Relaxed structures from a DFT study of these cases:
- a 2-atom Rh cluster on bare α-MoO3(010)
- a single Rh adatom on bare α-MoO3(010)
- a 3-atom Rh cluster on bare α-MoO3(010)
- a 4-atom Rh cluster on bare α-MoO3(010)
- a 5-atom Rh cluster on bare α-MoO3(010)
- a 6-atom Rh cluster on bare α-MoO3(010)

They can include metastable forms and reference structures, such as a clean host or a free molecule. Learned potentials proposed many of the starting structures, and made any amorphous part.

A slab (Mo18O54Rh, net moment 1 μB), relaxed in r2SCAN+rVV10 with the first 27 atoms held:
73
Lattice="11.0355 0 0 0 11.7096 0 0 0 24.7" pbc="T T F"
O 2.754 3.767 2
O 6.432 3.767 2
O 10.111 3.767 2
O 2.754 7.671 2
O 6.432 7.671 2
O 10.111 7.671 2
O 2.754 11.574 2
O 6.432 11.574 2
O 10.111 11.574 2
Mo 2.754 3.602 3.657
Mo 6.432 3.602 3.657
Mo 10.111 3.602 3.657
Mo 2.754 7.505 3.657
Mo 6.432 7.505 3.657
Mo 10.111 7.505 3.657
Mo 2.754 11.408 3.657
Mo 6.432 11.408 3.657
Mo 10.111 11.408 3.657
O 2.754 1.868 3.876
O 6.432 1.868 3.876
O 10.111 1.868 3.876
O 2.754 5.771 3.876
O 6.432 5.771 3.876
O 10.111 5.771 3.876
O 2.754 9.674 3.876
O 6.432 9.674 3.876
O 10.111 9.674 3.876
O 0.909 3.9 4.175
O 4.598 3.9 4.175
O 8.271 3.885 4.239
O 0.908 7.8 4.173
O 4.6 7.801 4.173
O 0.911 11.703 4.185
O 4.596 11.704 4.184
O 8.272 11.679 4.21
O 8.271 7.807 4.26
O 2.754 3.913 6.016
O 6.409 3.908 6.021
O 10.134 3.904 6.022
O 2.754 7.802 6.021
O 6.417 7.82 5.998
O 10.127 7.825 5.996
O 2.756 11.708 6.015
O 6.422 11.706 6.034
O 10.121 11.705 6.036
O 8.267 1.981 6.344
O 0.924 5.933 6.337
O 4.586 5.935 6.34
O 8.274 5.894 6.324
O 0.934 2.026 6.357
O 4.581 2.029 6.355
O 0.934 9.822 6.355
O 4.579 9.822 6.354
Mo 8.271 8.013 6.471
O 8.27 9.765 6.479
Mo 8.271 0.179 6.603
Mo 0.917 0.279 6.573
Mo 4.59 0.283 6.571
Mo 8.27 3.914 6.559
Mo 0.913 4.184 6.57
Mo 4.591 4.186 6.571
Mo 0.92 8.078 6.572
Mo 4.586 8.08 6.573
O 0.914 0.122 8.232
O 4.595 0.125 8.231
O 0.894 4.045 8.233
O 4.612 4.044 8.233
Rh 8.273 5.651 8.244
O 8.273 7.638 8.197
O 0.883 7.917 8.232
O 4.622 7.921 8.233
O 8.273 0.102 8.262
O 8.27 3.684 8.328

A slab (Mo18O54Rh, net moment 1 μB), relaxed in r2SCAN+rVV10 with the first 27 atoms held:
73
Lattice="11.0355 0 0 0 11.7096 0 0 0 24.7" pbc="T T F"
O 2.754 3.767 2
O 6.432 3.767 2
O 10.111 3.767 2
O 2.754 7.671 2
O 6.432 7.671 2
O 10.111 7.671 2
O 2.754 11.574 2
O 6.432 11.574 2
O 10.111 11.574 2
Mo 2.754 3.602 3.657
Mo 6.432 3.602 3.657
Mo 10.111 3.602 3.657
Mo 2.754 7.505 3.657
Mo 6.432 7.505 3.657
Mo 10.111 7.505 3.657
Mo 2.754 11.408 3.657
Mo 6.432 11.408 3.657
Mo 10.111 11.408 3.657
O 2.754 1.868 3.876
O 6.432 1.868 3.876
O 10.111 1.868 3.876
O 2.754 5.771 3.876
O 6.432 5.771 3.876
O 10.111 5.771 3.876
O 2.754 9.674 3.876
O 6.432 9.674 3.876
O 10.111 9.674 3.876
O 0.905 3.938 4.224
O 4.601 3.938 4.224
O 8.271 3.897 4.178
O 0.917 7.79 4.223
O 4.59 7.788 4.224
O 8.271 7.795 4.199
O 0.906 11.681 4.178
O 4.604 11.681 4.183
O 8.272 11.704 4.215
O 2.754 3.926 5.826
O 2.756 11.674 5.889
O 0.791 2.002 6.027
O 4.717 1.999 6.032
O 6.448 3.911 6.045
O 10.09 3.915 6.052
O 2.752 7.798 6.065
O 6.411 7.809 6.057
O 10.133 7.81 6.056
O 6.417 11.688 6.106
O 10.131 11.692 6.107
O 8.272 2.029 6.371
O 8.273 5.937 6.355
O 8.274 9.814 6.359
Mo 0.982 0.328 6.548
Mo 4.543 0.322 6.538
Mo 0.938 4.065 6.48
Mo 4.561 4.069 6.478
O 0.934 9.863 6.515
O 4.578 9.857 6.513
Mo 8.279 0.283 6.594
Mo 8.267 4.193 6.593
O 0.904 5.811 6.568
O 4.605 5.815 6.571
Mo 0.917 8.102 6.629
Mo 4.587 8.096 6.631
Mo 8.269 8.079 6.588
O 1.392 3.486 8.06
O 4.113 3.488 8.058
O 4.231 0.528 8.248
O 8.271 7.933 8.248
O 8.277 0.132 8.256
O 1.263 0.533 8.265
Rh 2.746 1.926 8.259
O 8.263 4.052 8.256
O 0.932 7.89 8.28
O 4.569 7.889 8.282

A slab (Mo18O54Rh, net moment 1 μB), relaxed in r2SCAN+rVV10 with the first 27 atoms held:
73
Lattice="11.0355 0 0 0 11.7096 0 0 0 24.7" pbc="T T F"
O 2.754 3.767 2
O 6.432 3.767 2
O 10.111 3.767 2
O 2.754 7.671 2
O 6.432 7.671 2
O 10.111 7.671 2
O 2.754 11.574 2
O 6.432 11.574 2
O 10.111 11.574 2
Mo 2.754 3.602 3.657
Mo 6.432 3.602 3.657
Mo 10.111 3.602 3.657
Mo 2.754 7.505 3.657
Mo 6.432 7.505 3.657
Mo 10.111 7.505 3.657
Mo 2.754 11.408 3.657
Mo 6.432 11.408 3.657
Mo 10.111 11.408 3.657
O 2.754 1.868 3.876
O 6.432 1.868 3.876
O 10.111 1.868 3.876
O 2.754 5.771 3.876
O 6.432 5.771 3.876
O 10.111 5.771 3.876
O 2.754 9.674 3.876
O 6.432 9.674 3.876
O 10.111 9.674 3.876
O 0.923 3.913 4.211
O 4.594 3.895 4.189
O 8.264 3.931 4.206
O 0.912 7.788 4.219
O 4.592 7.796 4.195
O 8.275 7.794 4.209
O 0.923 11.68 4.198
O 4.593 11.703 4.204
O 8.262 11.687 4.181
O 10.1 3.929 5.878
O 10.089 11.694 5.914
O 6.438 3.901 6.05
O 2.754 7.823 6.046
O 6.45 7.809 6.037
O 2.763 0.013 6.081
O 8.243 2.005 6.103
O 2.768 3.886 6.062
O 10.095 7.827 6.055
O 6.446 11.702 6.071
O 0.909 1.976 6.18
O 4.623 2.021 6.376
O 4.605 5.917 6.356
O 4.611 9.826 6.37
Mo 0.889 0.203 6.542
Mo 8.292 0.295 6.508
Mo 0.896 4.064 6.508
Mo 8.293 4.13 6.495
O 0.925 5.84 6.49
O 8.266 5.875 6.517
O 0.921 9.842 6.492
O 8.262 9.864 6.476
Mo 4.59 0.271 6.601
Mo 4.594 4.172 6.596
Mo 0.911 8.034 6.627
Mo 4.592 8.078 6.581
Mo 8.271 8.102 6.617
O 0.55 3.659 8.149
O 8.648 3.651 8.116
O 0.566 0.41 8.216
O 8.607 0.483 8.19
O 4.591 7.921 8.241
O 4.586 0.13 8.264
O 4.594 4.037 8.259
O 0.895 7.867 8.281
O 8.279 7.915 8.274
Rh 10.13 2.065 8.449

A slab (Mo18O54Rh, net moment 1 μB), relaxed in r2SCAN+rVV10 with the first 27 atoms held:
73
Lattice="11.0355 0 0 0 11.7096 0 0 0 24.7" pbc="T T F"
O 2.754 3.767 2
O 6.432 3.767 2
O 10.111 3.767 2
O 2.754 7.671 2
O 6.432 7.671 2
O 10.111 7.671 2
O 2.754 11.574 2
O 6.432 11.574 2
O 10.111 11.574 2
Mo 2.754 3.602 3.657
Mo 6.432 3.602 3.657
Mo 10.111 3.602 3.657
Mo 2.754 7.505 3.657
Mo 6.432 7.505 3.657
Mo 10.111 7.505 3.657
Mo 2.754 11.408 3.657
Mo 6.432 11.408 3.657
Mo 10.111 11.408 3.657
O 2.754 1.868 3.876
O 6.432 1.868 3.876
O 10.111 1.868 3.876
O 2.754 5.771 3.876
O 6.432 5.771 3.876
O 10.111 5.771 3.876
O 2.754 9.674 3.876
O 6.432 9.674 3.876
O 10.111 9.674 3.876
O 0.898 0 4.204
O 4.61 0 4.204
O 0.915 3.897 4.206
O 4.593 3.898 4.207
O 8.271 3.898 4.192
O 0.915 7.801 4.199
O 4.593 7.802 4.199
O 8.271 7.798 4.203
O 8.271 11.706 4.197
O 2.754 0.045 5.784
O 2.754 3.902 6.022
O 6.422 3.893 6.037
O 10.12 3.893 6.037
O 2.754 7.787 6.03
O 6.42 7.809 6.041
O 10.123 7.809 6.04
O 6.436 11.69 6.076
O 10.107 11.691 6.076
O 8.271 5.909 6.33
O 0.941 2 6.366
O 4.566 2 6.367
O 8.271 2.042 6.353
O 0.916 5.935 6.362
O 4.592 5.935 6.363
O 0.961 9.842 6.357
O 4.547 9.842 6.357
O 8.272 9.816 6.374
Mo 0.979 0.278 6.552
Mo 4.528 0.278 6.553
Mo 8.271 0.295 6.592
Mo 0.915 4.2 6.56
Mo 4.591 4.2 6.56
Mo 8.271 4.172 6.576
Mo 0.92 8.101 6.57
Mo 4.588 8.101 6.57
Mo 8.272 8.085 6.574
O 0.929 4.006 8.216
O 4.577 4.006 8.216
O 8.271 4.04 8.236
O 0.93 7.946 8.231
O 4.577 7.946 8.231
O 8.272 7.898 8.23
O 0.818 0.103 8.343
O 4.688 0.104 8.344
O 8.271 0.14 8.252
Rh 2.753 0.019 8.422

A slab (Mo18O54Rh, net moment 1 μB), relaxed in PBEsol with the first 27 atoms held:
73
Lattice="11.0355 0 0 0 11.7096 0 0 0 24.7" pbc="T T F"
O 2.754 3.767 2
O 6.432 3.767 2
O 10.111 3.767 2
O 2.754 7.671 2
O 6.432 7.671 2
O 10.111 7.671 2
O 2.754 11.574 2
O 6.432 11.574 2
O 10.111 11.574 2
Mo 2.754 3.602 3.657
Mo 6.432 3.602 3.657
Mo 10.111 3.602 3.657
Mo 2.754 7.505 3.657
Mo 6.432 7.505 3.657
Mo 10.111 7.505 3.657
Mo 2.754 11.408 3.657
Mo 6.432 11.408 3.657
Mo 10.111 11.408 3.657
O 2.754 1.868 3.876
O 6.432 1.868 3.876
O 10.111 1.868 3.876
O 2.754 5.771 3.876
O 6.432 5.771 3.876
O 10.111 5.771 3.876
O 2.754 9.674 3.876
O 6.432 9.674 3.876
O 10.111 9.674 3.876
O 0.915 3.893 4.201
O 4.593 3.893 4.201
O 8.271 3.894 4.185
O 0.915 7.799 4.193
O 4.593 7.799 4.193
O 8.271 7.795 4.196
O 0.899 11.706 4.204
O 4.609 11.706 4.204
O 8.271 11.702 4.193
O 2.754 0.047 5.777
O 2.754 3.896 6.018
O 6.423 3.89 6.032
O 10.12 3.89 6.032
O 2.754 7.787 6.027
O 6.421 7.805 6.036
O 10.122 7.805 6.035
O 6.435 11.685 6.077
O 10.108 11.685 6.077
O 8.271 5.902 6.336
O 0.936 1.992 6.385
O 4.572 1.992 6.385
O 8.272 2.035 6.357
O 0.917 5.929 6.36
O 4.59 5.929 6.36
O 0.955 9.835 6.374
O 4.553 9.835 6.374
O 8.272 9.809 6.378
Mo 0.98 0.26 6.545
Mo 4.527 0.26 6.546
Mo 8.271 0.28 6.585
Mo 0.915 4.187 6.551
Mo 4.591 4.187 6.551
Mo 8.271 4.156 6.568
Mo 0.918 8.083 6.564
Mo 4.589 8.083 6.564
Mo 8.272 8.069 6.567
O 8.272 0.127 8.249
O 0.928 3.999 8.213
O 4.579 3.999 8.213
O 8.271 4.024 8.233
O 0.927 7.919 8.228
O 4.581 7.919 8.229
O 8.272 7.883 8.228
O 0.851 0.089 8.354
O 4.657 0.089 8.354
Rh 2.753 11.7 8.393

A slab (Mo18O54Rh, net moment 1 μB), relaxed in rev-vdW-DF2 with the first 27 atoms held:
73
Lattice="11.0355 0 0 0 11.7096 0 0 0 24.7" pbc="T T F"
O 2.754 3.767 2
O 6.432 3.767 2
O 10.111 3.767 2
O 2.754 7.671 2
O 6.432 7.671 2
O 10.111 7.671 2
O 2.754 11.574 2
O 6.432 11.574 2
O 10.111 11.574 2
Mo 2.754 3.602 3.657
Mo 6.432 3.602 3.657
Mo 10.111 3.602 3.657
Mo 2.754 7.505 3.657
Mo 6.432 7.505 3.657
Mo 10.111 7.505 3.657
Mo 2.754 11.408 3.657
Mo 6.432 11.408 3.657
Mo 10.111 11.408 3.657
O 2.754 1.868 3.876
O 6.432 1.868 3.876
O 10.111 1.868 3.876
O 2.754 5.771 3.876
O 6.432 5.771 3.876
O 10.111 5.771 3.876
O 2.754 9.674 3.876
O 6.432 9.674 3.876
O 10.111 9.674 3.876
O 0.899 0 4.216
O 4.609 0 4.216
O 0.915 3.897 4.219
O 4.592 3.897 4.22
O 8.271 3.897 4.205
O 0.915 7.802 4.212
O 4.593 7.802 4.213
O 8.271 7.798 4.216
O 8.271 11.706 4.211
O 2.754 0.032 5.819
O 2.754 3.886 6.063
O 6.422 3.88 6.078
O 10.121 3.88 6.078
O 2.754 7.777 6.071
O 6.421 7.795 6.082
O 10.122 7.794 6.082
O 6.436 11.675 6.121
O 10.107 11.675 6.12
O 0.937 1.989 6.419
O 4.57 1.989 6.419
O 8.272 2.031 6.4
O 0.918 5.924 6.404
O 4.59 5.924 6.405
O 8.271 5.898 6.375
O 0.956 9.831 6.411
O 4.551 9.831 6.411
O 8.272 9.804 6.42
Mo 0.979 0.252 6.601
Mo 4.528 0.252 6.601
Mo 8.271 0.27 6.647
Mo 8.271 4.147 6.629
Mo 0.916 4.176 6.613
Mo 4.591 4.176 6.613
Mo 0.919 8.074 6.624
Mo 4.589 8.074 6.625
Mo 8.272 8.059 6.629
O 8.272 0.128 8.321
O 0.928 3.997 8.284
O 4.579 3.997 8.284
O 8.271 4.028 8.304
O 0.928 7.928 8.299
O 4.58 7.928 8.299
O 8.272 7.885 8.299
O 0.825 0.1 8.412
O 4.682 0.1 8.412
Rh 2.753 11.704 8.482

A slab (Mo18O54Rh2, net moment 2 μB), relaxed in r2SCAN+rVV10 with the first 27 atoms held:
74
Lattice="11.0355 0 0 0 11.7096 0 0 0 24.7" pbc="T T F"
O 2.754 3.767 2
O 6.432 3.767 2
O 10.111 3.767 2
O 2.754 7.671 2
O 6.432 7.671 2
O 10.111 7.671 2
O 2.754 11.574 2
O 6.432 11.574 2
O 10.111 11.574 2
Mo 2.754 3.602 3.657
Mo 6.432 3.602 3.657
Mo 10.111 3.602 3.657
Mo 2.754 7.505 3.657
Mo 6.432 7.505 3.657
Mo 10.111 7.505 3.657
Mo 2.754 11.408 3.657
Mo 6.432 11.408 3.657
Mo 10.111 11.408 3.657
O 2.754 1.868 3.876
O 6.432 1.868 3.876
O 10.111 1.868 3.876
O 2.754 5.771 3.876
O 6.432 5.771 3.876
O 10.111 5.771 3.876
O 2.754 9.674 3.876
O 6.432 9.674 3.876
O 10.111 9.674 3.876
O 4.605 0.004 4.182
O 4.586 3.891 4.191
O 8.277 3.894 4.177
O 0.914 7.772 4.216
O 4.589 7.798 4.187
O 8.274 7.796 4.191
O 0.9 11.688 4.247
O 8.278 11.707 4.182
O 0.916 3.896 4.269
O 2.781 0.036 5.795
O 6.435 0.013 6.05
O 2.761 3.921 6.008
O 6.424 3.89 6.034
O 10.107 3.921 5.996
O 2.772 7.799 6.025
O 6.42 7.811 6.014
O 10.095 7.824 6.031
O 10.082 11.694 6.073
O 8.279 2.046 6.347
O 8.251 5.904 6.34
O 0.975 9.801 6.345
O 0.92 1.953 6.365
O 4.567 2.017 6.387
O 4.612 5.922 6.36
O 4.568 9.849 6.358
O 8.245 9.832 6.381
Mo 0.916 4.116 6.478
O 0.915 5.875 6.488
Mo 0.99 11.679 6.539
Mo 4.545 0.279 6.566
Mo 8.275 0.29 6.595
Mo 4.6 4.186 6.577
Mo 8.267 4.164 6.575
Mo 0.915 7.951 6.608
Mo 4.588 8.1 6.565
Mo 8.267 8.091 6.571
O 0.891 3.756 8.202
O 4.561 4.018 8.238
O 8.322 4.022 8.238
O 4.567 7.948 8.229
O 8.275 7.903 8.229
O 4.705 0.085 8.331
O 8.287 0.164 8.26
Rh 0.811 1.756 8.3
O 0.912 7.921 8.269
O 0.776 11.496 8.445
Rh 2.752 11.643 8.445

A slab (Mo18O54Rh2, net moment 2 μB), relaxed in r2SCAN+rVV10 with the first 27 atoms held:
74
Lattice="11.0355 0 0 0 11.7096 0 0 0 24.7" pbc="T T F"
O 2.754 3.767 2
O 6.432 3.767 2
O 10.111 3.767 2
O 2.754 7.671 2
O 6.432 7.671 2
O 10.111 7.671 2
O 2.754 11.574 2
O 6.432 11.574 2
O 10.111 11.574 2
Mo 2.754 3.602 3.657
Mo 6.432 3.602 3.657
Mo 10.111 3.602 3.657
Mo 2.754 7.505 3.657
Mo 6.432 7.505 3.657
Mo 10.111 7.505 3.657
Mo 2.754 11.408 3.657
Mo 6.432 11.408 3.657
Mo 10.111 11.408 3.657
O 2.754 1.868 3.876
O 6.432 1.868 3.876
O 10.111 1.868 3.876
O 2.754 5.771 3.876
O 6.432 5.771 3.876
O 10.111 5.771 3.876
O 2.754 9.674 3.876
O 6.432 9.674 3.876
O 10.111 9.674 3.876
O 0.931 0.021 4.196
O 8.255 0.021 4.196
O 0.913 3.89 4.232
O 4.593 3.893 4.209
O 8.273 3.89 4.232
O 0.928 7.785 4.195
O 4.593 7.798 4.21
O 8.258 7.785 4.195
O 4.593 11.708 4.197
O 10.111 0.049 5.778
O 10.111 7.783 5.839
O 2.722 3.9 6.071
O 6.464 3.9 6.071
O 10.111 3.9 6.058
O 2.748 7.792 6.084
O 6.438 7.792 6.085
O 0.892 9.812 6.119
O 8.294 9.812 6.119
O 2.749 11.704 6.056
O 6.436 11.704 6.055
O 4.593 2.037 6.34
O 4.593 5.894 6.36
O 4.593 9.832 6.372
O 0.858 1.959 6.534
O 8.328 1.959 6.534
O 0.872 5.962 6.485
O 8.314 5.962 6.483
Mo 0.864 8.134 6.539
Mo 8.322 8.134 6.539
Mo 0.855 0.223 6.559
Mo 8.331 0.223 6.559
Mo 4.593 0.287 6.579
Mo 0.906 4.21 6.613
Mo 4.593 4.163 6.592
Mo 8.279 4.21 6.612
Mo 4.593 8.096 6.597
O 4.593 0.145 8.239
O 0.892 4.002 8.267
O 4.593 4.015 8.252
O 8.294 4.003 8.267
O 4.593 7.92 8.255
O 1.036 8.248 8.311
O 8.15 8.247 8.31
O 1.028 11.512 8.287
O 8.158 11.511 8.287
Rh 10.111 8.594 8.422
Rh 10.11 11.124 8.354

A slab (Mo18O54Rh2, net moment 2 μB), relaxed in r2SCAN+rVV10 with the first 27 atoms held:
74
Lattice="11.0355 0 0 0 11.7096 0 0 0 24.7" pbc="T T F"
O 2.754 3.767 2
O 6.432 3.767 2
O 10.111 3.767 2
O 2.754 7.671 2
O 6.432 7.671 2
O 10.111 7.671 2
O 2.754 11.574 2
O 6.432 11.574 2
O 10.111 11.574 2
Mo 2.754 3.602 3.657
Mo 6.432 3.602 3.657
Mo 10.111 3.602 3.657
Mo 2.754 7.505 3.657
Mo 6.432 7.505 3.657
Mo 10.111 7.505 3.657
Mo 2.754 11.408 3.657
Mo 6.432 11.408 3.657
Mo 10.111 11.408 3.657
O 2.754 1.868 3.876
O 6.432 1.868 3.876
O 10.111 1.868 3.876
O 2.754 5.771 3.876
O 6.432 5.771 3.876
O 10.111 5.771 3.876
O 2.754 9.674 3.876
O 6.432 9.674 3.876
O 10.111 9.674 3.876
O 0.905 3.87 4.217
O 4.6 3.874 4.217
O 8.27 3.899 4.193
O 0.944 7.775 4.238
O 4.566 7.776 4.239
O 8.273 7.79 4.16
O 0.923 11.684 4.217
O 4.585 11.686 4.215
O 8.272 11.698 4.176
O 2.747 3.826 5.866
O 6.44 0.013 6.03
O 6.474 7.799 6.005
O 10.072 7.795 6.013
O 10.106 11.706 6.031
O 6.452 3.845 6.098
O 10.089 3.852 6.093
O 2.754 11.652 6.101
O 2.763 7.771 6.327
O 8.278 2.012 6.392
O 0.795 5.835 6.376
O 4.727 5.829 6.391
O 8.267 5.901 6.394
O 0.878 9.713 6.44
O 4.636 9.734 6.438
O 8.271 9.811 6.358
O 0.916 1.966 6.476
O 4.583 1.978 6.478
Rh 2.761 5.753 6.485
Mo 8.273 0.251 6.587
Mo 8.266 4.148 6.642
Mo 8.275 8.061 6.604
Mo 0.912 11.61 6.631
Mo 4.597 11.655 6.634
Mo 0.881 3.738 6.654
Mo 4.613 3.768 6.661
Mo 0.802 7.867 6.715
Mo 4.715 7.908 6.708
O 8.271 0.078 8.245
O 8.268 4.01 8.303
O 8.273 7.939 8.267
O 0.924 11.695 8.288
O 4.585 11.705 8.292
O 0.772 3.918 8.425
O 4.709 3.922 8.433
O 0.678 7.836 8.369
O 4.841 7.858 8.362
Rh 2.739 4.088 8.527

A slab (Mo18O54Rh2, net moment 2 μB), relaxed in PBEsol with the first 27 atoms held:
74
Lattice="11.0355 0 0 0 11.7096 0 0 0 24.7" pbc="T T F"
O 2.754 3.767 2
O 6.432 3.767 2
O 10.111 3.767 2
O 2.754 7.671 2
O 6.432 7.671 2
O 10.111 7.671 2
O 2.754 11.574 2
O 6.432 11.574 2
O 10.111 11.574 2
Mo 2.754 3.602 3.657
Mo 6.432 3.602 3.657
Mo 10.111 3.602 3.657
Mo 2.754 7.505 3.657
Mo 6.432 7.505 3.657
Mo 10.111 7.505 3.657
Mo 2.754 11.408 3.657
Mo 6.432 11.408 3.657
Mo 10.111 11.408 3.657
O 2.754 1.868 3.876
O 6.432 1.868 3.876
O 10.111 1.868 3.876
O 2.754 5.771 3.876
O 6.432 5.771 3.876
O 10.111 5.771 3.876
O 2.754 9.674 3.876
O 6.432 9.674 3.876
O 10.111 9.674 3.876
O 0.931 0.017 4.195
O 8.255 0.017 4.195
O 0.913 3.887 4.226
O 4.593 3.89 4.202
O 8.273 3.887 4.226
O 0.928 7.782 4.192
O 4.593 7.794 4.206
O 8.258 7.782 4.192
O 4.593 11.704 4.193
O 10.111 0.048 5.77
O 10.111 7.792 5.827
O 2.722 3.897 6.069
O 6.464 3.897 6.068
O 10.111 3.893 6.056
O 2.747 7.785 6.086
O 6.439 7.785 6.085
O 0.901 9.806 6.132
O 8.285 9.806 6.132
O 2.748 11.704 6.055
O 6.438 11.704 6.055
O 4.593 2.031 6.344
O 4.593 5.887 6.366
O 4.593 9.825 6.375
O 0.864 1.949 6.545
O 8.322 1.949 6.545
O 0.87 5.954 6.491
O 8.316 5.954 6.491
Mo 0.864 8.114 6.534
Mo 8.322 8.114 6.534
Mo 0.854 0.205 6.552
Mo 8.332 0.205 6.551
Mo 4.593 0.273 6.569
Mo 4.593 4.147 6.586
Mo 0.906 4.193 6.608
Mo 8.28 4.193 6.608
Mo 4.593 8.08 6.589
O 4.593 0.132 8.234
O 4.593 3.998 8.25
O 0.894 3.985 8.267
O 8.292 3.985 8.267
O 4.593 7.906 8.252
O 1.016 8.236 8.317
O 8.171 8.236 8.316
Rh 10.111 11.085 8.32
O 0.997 11.49 8.293
O 8.189 11.489 8.293
Rh 10.111 8.562 8.395

A slab (Mo18O54Rh2, net moment 2 μB), relaxed in rev-vdW-DF2 with the first 27 atoms held:
74
Lattice="11.0355 0 0 0 11.7096 0 0 0 24.7" pbc="T T F"
O 2.754 3.767 2
O 6.432 3.767 2
O 10.111 3.767 2
O 2.754 7.671 2
O 6.432 7.671 2
O 10.111 7.671 2
O 2.754 11.574 2
O 6.432 11.574 2
O 10.111 11.574 2
Mo 2.754 3.602 3.657
Mo 6.432 3.602 3.657
Mo 10.111 3.602 3.657
Mo 2.754 7.505 3.657
Mo 6.432 7.505 3.657
Mo 10.111 7.505 3.657
Mo 2.754 11.408 3.657
Mo 6.432 11.408 3.657
Mo 10.111 11.408 3.657
O 2.754 1.868 3.876
O 6.432 1.868 3.876
O 10.111 1.868 3.876
O 2.754 5.771 3.876
O 6.432 5.771 3.876
O 10.111 5.771 3.876
O 2.754 9.674 3.876
O 6.432 9.674 3.876
O 10.111 9.674 3.876
O 0.931 0.021 4.208
O 8.255 0.021 4.208
O 0.913 3.891 4.243
O 4.593 3.893 4.224
O 8.273 3.891 4.243
O 0.928 7.784 4.208
O 4.593 7.798 4.224
O 8.258 7.784 4.207
O 4.593 11.708 4.212
O 10.111 0.034 5.811
O 10.111 7.779 5.866
O 2.719 3.886 6.119
O 6.467 3.886 6.119
O 10.111 3.881 6.104
O 2.748 7.774 6.128
O 6.438 7.774 6.128
O 2.749 11.692 6.097
O 6.437 11.692 6.097
O 0.896 9.802 6.166
O 8.29 9.802 6.165
O 4.593 2.027 6.384
O 4.593 5.881 6.408
O 4.593 9.82 6.417
O 0.866 5.949 6.537
O 8.32 5.949 6.537
Mo 0.855 0.196 6.607
Mo 8.331 0.196 6.606
Mo 4.593 0.263 6.631
O 0.86 1.948 6.586
O 8.326 1.948 6.585
Mo 4.593 4.136 6.649
Mo 0.865 8.106 6.587
Mo 8.321 8.107 6.587
Mo 0.905 4.182 6.675
Mo 8.281 4.182 6.675
Mo 4.593 8.07 6.652
O 4.593 0.133 8.305
O 0.891 3.988 8.345
O 4.593 4 8.323
O 8.295 3.988 8.344
O 4.593 7.908 8.324
O 1.041 8.233 8.372
O 8.145 8.233 8.372
Rh 10.111 11.097 8.413
O 1.022 11.494 8.355
O 8.164 11.494 8.355
Rh 10.111 8.548 8.478

A slab (Mo18O54Rh2, net moment 2 μB), relaxed in PBEsol with the first 27 atoms held:
74
Lattice="11.0355 0 0 0 11.7096 0 0 0 24.7" pbc="T T F"
O 2.754 3.767 2
O 6.432 3.767 2
O 10.111 3.767 2
O 2.754 7.671 2
O 6.432 7.671 2
O 10.111 7.671 2
O 2.754 11.574 2
O 6.432 11.574 2
O 10.111 11.574 2
Mo 2.754 3.602 3.657
Mo 6.432 3.602 3.657
Mo 10.111 3.602 3.657
Mo 2.754 7.505 3.657
Mo 6.432 7.505 3.657
Mo 10.111 7.505 3.657
Mo 2.754 11.408 3.657
Mo 6.432 11.408 3.657
Mo 10.111 11.408 3.657
O 2.754 1.868 3.876
O 6.432 1.868 3.876
O 10.111 1.868 3.876
O 2.754 5.771 3.876
O 6.432 5.771 3.876
O 10.111 5.771 3.876
O 2.754 9.674 3.876
O 6.432 9.674 3.876
O 10.111 9.674 3.876
O 0.905 3.866 4.215
O 4.6 3.869 4.215
O 8.271 3.895 4.187
O 0.941 7.774 4.229
O 4.568 7.775 4.231
O 8.272 7.785 4.156
O 0.923 11.683 4.208
O 4.585 11.685 4.207
O 8.272 11.694 4.172
O 2.748 3.843 5.851
O 6.434 0.011 6.03
O 10.11 -0.001 6.031
O 6.469 7.798 6.008
O 10.078 7.795 6.014
O 6.446 3.847 6.106
O 10.094 3.849 6.101
O 2.753 11.649 6.095
O 2.762 7.783 6.318
O 8.276 2.003 6.402
O 0.809 5.838 6.377
O 4.704 5.836 6.39
O 8.271 5.893 6.408
O 0.877 9.716 6.441
O 4.637 9.734 6.439
O 8.271 9.802 6.365
O 0.928 1.953 6.481
O 4.574 1.965 6.483
Rh 2.756 5.775 6.498
Mo 8.272 0.227 6.583
Mo 0.893 3.732 6.639
Mo 4.603 3.756 6.646
Mo 8.267 4.125 6.644
Mo 8.275 8.038 6.603
Mo 0.91 11.616 6.622
Mo 4.598 11.649 6.624
Mo 0.804 7.874 6.708
Mo 4.713 7.905 6.702
O 8.271 0.059 8.245
O 8.268 3.99 8.308
O 8.274 7.924 8.27
O 0.916 11.688 8.285
O 4.592 11.698 8.287
O 0.795 3.943 8.414
O 4.689 3.948 8.422
O 0.674 7.844 8.366
O 4.844 7.861 8.361
Rh 2.742 4.082 8.481
